Relaxed structures from a DFT study of an O vacancy in amorphous In-Ga-Zn oxide (In:Ga:Zn = 4:1:1)

They can include metastable forms and reference structures, such as a clean host or a free molecule. Learned potentials proposed many of the starting structures, and made any amorphous part.

A periodic cell (Ga12In48O101Zn12), relaxed in r2SCAN:
173
Lattice="13.239 0 0 0 13.239 0 0 0 13.239" pbc="T T T"
O 6.987 5.425 0.227
O 10.712 10.994 0.303
O 11.115 5.075 0.487
O 9.001 7.447 0.465
O 5.896 8.105 0.606
O 1.679 1.99 0.714
O 6.556 11.781 0.705
In 0.71 3.928 0.816
O 3.848 13.156 0.798
O 11.767 8.361 0.948
Zn 8.628 1.977 1.047
In 3.887 7.569 1.044
O 8.913 0.007 1.124
In 5.342 4.374 1.101
O 0.429 6.058 1.145
Ga 11.861 6.583 1.104
In 4.477 11.174 1.127
In 13.025 0.926 1.383
In 0.117 9.586 1.543
O 6.886 2.669 1.766
In 7.43 7.005 1.83
O 3.646 5.631 1.909
O 4.335 2.748 2.118
O 8.939 5.252 2.149
Ga 7.603 12.308 2.12
In 2.847 1.011 2.235
O 12.553 2.86 2.182
In 10.646 11.687 2.236
O 1.532 8.366 2.382
O 1.169 12.969 2.409
In 10.786 4.193 2.473
O 11.56 0.179 2.689
O 9.419 2.561 2.837
O 6.19 5.472 2.872
O 8.802 11.089 2.856
Ga 5.793 1.694 2.957
O 11.654 6.128 2.996
O 4.164 8.168 3.03
O 12.353 10.683 2.988
O 4.87 10.95 3.149
Zn 3.05 3.784 3.16
O 1.231 4.48 3.168
In 0.83 6.514 3.249
In 7.741 4.042 3.351
O 7.372 8.459 3.369
O 6.847 0.04 3.503
O 4.406 0.54 3.652
In 4.43 6.195 3.919
In 10.768 1.527 4.103
O 2.22 2.085 4.069
In 2.49 8.949 4.186
In 5.572 9.176 4.238
In 0.221 12.419 4.157
In 0.194 3.042 4.274
Ga 5.453 12.158 4.411
O 6.619 2.483 4.532
Ga 11.207 7.155 4.456
In 8.511 9.802 4.479
O 11.257 3.645 4.583
O 12.97 7.749 4.582
O 10.409 8.832 4.629
O 3.969 4.334 4.775
O 2.384 6.835 4.797
O 1.225 10.462 4.809
O 12.716 1.164 4.895
In 12.444 9.731 5.031
Ga 3.262 0.806 5.146
O 8.231 5.115 5.083
O 9.602 0.249 5.213
O 6.659 10.807 5.158
O 5.425 7.293 5.4
O 3.85 9.677 5.59
O 12.1 11.69 5.642
O 1.767 13.029 5.585
In 7.823 1.133 5.67
Zn 5.377 3.39 5.692
O 4.343 12.551 5.899
O 10.718 6.576 6.149
Zn 2.765 3.523 6.214
In 9.904 4.577 6.188
Zn 2.621 11.198 6.24
O 4.05 1.998 6.395
O 0.841 3.121 6.395
In 7.009 6.227 6.406
O 9.107 10.583 6.395
Ga 2.136 6.451 6.618
O 7.891 8.119 6.669
In 10.412 12.215 6.72
In 0.515 0.966 6.807
O 8.783 2.685 6.806
O 0.398 5.877 6.932
Zn 4.557 8.374 6.975
In 9.874 8.629 7.001
O 12.04 8.99 7.063
Zn 7.183 11.031 7.127
O 6.923 13.112 7.06
O 6.028 4.361 7.163
O 3.012 5.02 7.349
Zn 12.294 7.096 7.374
In 4.946 0.513 7.639
O 11.382 3.877 7.554
Ga 13.192 4.231 7.64
O 2.698 7.913 7.557
O 11.941 0.699 7.72
O 1.562 11.234 7.9
O 8.649 5.312 7.961
O 5.705 9.755 8.009
In 10.391 2.144 8.147
O 5.685 6.92 8.073
O 1.917 1.057 8.323
O 9.56 0.167 8.352
In 13.041 10.336 8.446
In 7.472 3.563 8.512
O 11.019 11.044 8.51
In 4.597 5.202 8.664
In 7.064 8.307 8.789
O 6.231 1.712 8.943
O 4.148 12.531 9.048
O 9.172 8.405 9.087
O 7.732 11.218 9.131
O 11.571 6.857 9.181
In 7.725 0.161 9.332
O 0.505 3.952 9.353
Zn 1.922 2.596 9.495
In 2 12.547 9.529
In 11.387 12.955 9.53
In 9.729 6.01 9.597
In 2.459 8.03 9.606
O 8.929 2.524 9.674
O 0.468 8.72 9.666
In 4.953 10.752 9.665
O 3.535 3.534 10.027
O 6.133 4.402 10.011
In 9.514 10.319 9.964
O 3.373 6.274 10.125
O 13.141 11.893 10.107
O 3.26 9.726 10.341
O 11.395 1.639 10.519
Zn 5.252 2.59 10.492
Ga 12.27 7.945 10.507
O 10.797 4.467 10.629
O 6.372 7.981 10.786
O 1.388 1.408 10.988
Ga 10.019 2.872 11.149
In 12.806 4.714 11.07
O 10.378 11.993 11.077
O 8.491 5.901 11.206
O 11.205 9.297 11.199
Ga 3.186 4.86 11.315
O 7.641 0.099 11.415
In 6.391 5.961 11.499
O 2.528 12.177 11.501
Ga 12.922 1.561 11.63
O 5.526 11.033 11.614
O 4.825 1.288 11.789
O 12.803 6.72 11.75
O 8.505 10.092 12.024
In 12.299 11.358 12.028
O 1.588 4.874 12.207
Zn 5.878 12.945 12.183
In 6.553 9.374 12.345
In 2.696 10.257 12.331
In 2.891 0.798 12.364
O 4.623 5.035 12.426
O 12.703 3.154 12.492
In 8.894 12.161 12.555
Zn 1.245 6.815 12.734
O 2.638 8.064 12.73
O 12.555 0.144 12.774
O 9.246 3.042 12.788
In 10.093 9.005 13.032
O 0.612 10.343 12.96
In 9.094 5.236 13.123

A periodic cell (Ga12In48O101Zn12), relaxed in HSE06:
173
Lattice="13.239 0 0 0 13.239 0 0 0 13.239" pbc="T T T"
O 6.995 5.443 0.235
O 10.72 10.989 0.297
O 11.104 5.081 0.51
O 9.016 7.458 0.472
O 5.915 8.138 0.606
O 1.659 2.001 0.745
O 6.512 11.809 0.695
In 0.699 3.92 0.818
O 3.769 13.146 0.814
O 11.78 8.348 0.918
Zn 8.627 1.992 1.043
O 8.887 0.013 1.076
In 5.351 4.394 1.114
Ga 11.856 6.578 1.133
In 3.927 7.59 1.051
In 4.463 11.188 1.127
O 0.418 6.036 1.166
In 13.024 0.932 1.415
In 0.105 9.578 1.539
O 6.885 2.693 1.782
In 7.442 7.027 1.825
O 3.684 5.659 1.905
O 4.339 2.767 2.121
Ga 7.594 12.323 2.084
In 2.833 1.035 2.245
O 12.553 2.873 2.194
O 8.942 5.262 2.164
In 10.657 11.684 2.223
O 1.483 8.374 2.43
In 10.783 4.199 2.488
O 1.153 13.003 2.459
O 11.519 0.195 2.664
O 9.423 2.575 2.835
O 8.806 11.124 2.837
O 6.206 5.498 2.871
Ga 5.79 1.708 2.962
O 11.64 6.136 3.01
O 4.145 8.18 3.039
O 12.35 10.681 2.976
O 4.862 10.954 3.138
Zn 3.052 3.794 3.176
O 1.231 4.497 3.209
In 0.817 6.519 3.273
In 7.74 4.058 3.351
O 7.366 8.482 3.358
O 6.825 0.041 3.467
O 4.396 0.56 3.644
In 4.44 6.208 3.916
In 10.768 1.531 4.091
O 2.225 2.1 4.09
In 2.476 8.947 4.203
In 5.564 9.185 4.226
In 0.231 12.414 4.188
In 0.189 3.046 4.273
In 8.511 9.828 4.442
Ga 5.454 12.164 4.39
O 6.626 2.48 4.537
Ga 11.189 7.166 4.462
O 11.25 3.64 4.583
O 12.949 7.746 4.603
O 10.392 8.837 4.608
O 3.991 4.353 4.774
O 2.376 6.843 4.809
O 1.207 10.458 4.822
O 12.714 1.171 4.883
In 12.425 9.732 5.022
Ga 3.263 0.805 5.148
O 8.216 5.098 5.1
O 6.656 10.803 5.14
O 9.608 0.287 5.232
O 5.434 7.301 5.388
O 3.842 9.676 5.585
O 12.067 11.69 5.61
O 1.762 13.045 5.611
In 7.834 1.158 5.679
Zn 5.379 3.388 5.7
O 4.347 12.556 5.876
O 10.697 6.579 6.143
Zn 2.768 3.523 6.203
In 9.895 4.583 6.195
Zn 2.607 11.197 6.247
O 4.051 1.987 6.405
O 0.833 3.137 6.391
In 6.999 6.225 6.407
O 9.11 10.583 6.361
Ga 2.141 6.447 6.627
O 7.885 8.095 6.692
In 10.402 12.216 6.713
In 0.502 0.999 6.802
O 8.78 2.694 6.813
O 0.406 5.895 6.981
Zn 4.569 8.377 6.972
In 9.848 8.639 6.997
O 6.925 13.12 7.024
O 12.006 9.002 7.053
Zn 7.191 11.024 7.117
O 6.035 4.358 7.173
O 3.027 5.016 7.342
Zn 12.27 7.104 7.366
O 11.382 3.877 7.541
In 4.968 0.494 7.617
Ga 13.189 4.238 7.644
O 2.72 7.897 7.569
O 11.943 0.723 7.726
O 1.547 11.204 7.914
O 8.658 5.295 7.978
O 5.712 9.749 8.046
In 10.387 2.151 8.13
O 5.689 6.909 8.071
O 9.572 0.182 8.343
O 1.854 1.054 8.349
In 13.024 10.328 8.447
In 7.473 3.558 8.515
O 11.03 11.07 8.496
In 4.598 5.204 8.666
In 7.063 8.291 8.795
O 6.249 1.682 8.936
O 4.117 12.506 8.982
O 9.155 8.454 9.071
O 7.788 11.243 9.09
O 11.528 6.876 9.172
In 7.742 0.144 9.315
O 0.503 3.945 9.352
Zn 1.913 2.588 9.526
In 1.977 12.542 9.508
In 11.394 12.966 9.522
In 9.747 5.951 9.604
In 2.438 8.006 9.597
O 0.455 8.7 9.63
O 8.958 2.551 9.661
In 4.877 10.74 9.657
O 3.539 3.523 10.035
O 6.132 4.389 9.999
In 9.526 10.33 9.951
O 3.355 6.258 10.127
O 13.13 11.895 10.111
O 3.26 9.66 10.382
Zn 5.243 2.557 10.481
Ga 12.265 7.931 10.496
O 11.398 1.612 10.56
O 10.841 4.447 10.62
O 6.412 7.927 10.792
O 1.393 1.408 11.033
Ga 10.036 2.873 11.149
In 12.838 4.701 11.071
O 10.403 11.98 11.068
O 8.521 5.858 11.214
O 11.207 9.279 11.196
Ga 3.207 4.847 11.326
O 7.673 0.085 11.388
In 6.426 5.917 11.494
O 2.547 12.146 11.453
O 5.577 11.007 11.55
Ga 12.924 1.554 11.664
O 12.859 6.702 11.7
O 4.819 1.234 11.77
O 8.512 10.097 12.028
In 12.312 11.374 12.035
O 1.616 4.856 12.229
Zn 5.915 12.916 12.155
In 6.564 9.355 12.306
In 2.895 0.751 12.355
O 4.66 4.995 12.416
In 2.692 10.247 12.35
O 12.711 3.163 12.494
In 8.921 12.161 12.528
O 12.575 0.142 12.81
O 9.248 3.055 12.779
Zn 1.257 6.787 12.761
O 2.626 8.065 12.799
In 10.102 9.005 13.017
O 0.612 10.363 12.977
In 9.096 5.237 13.146
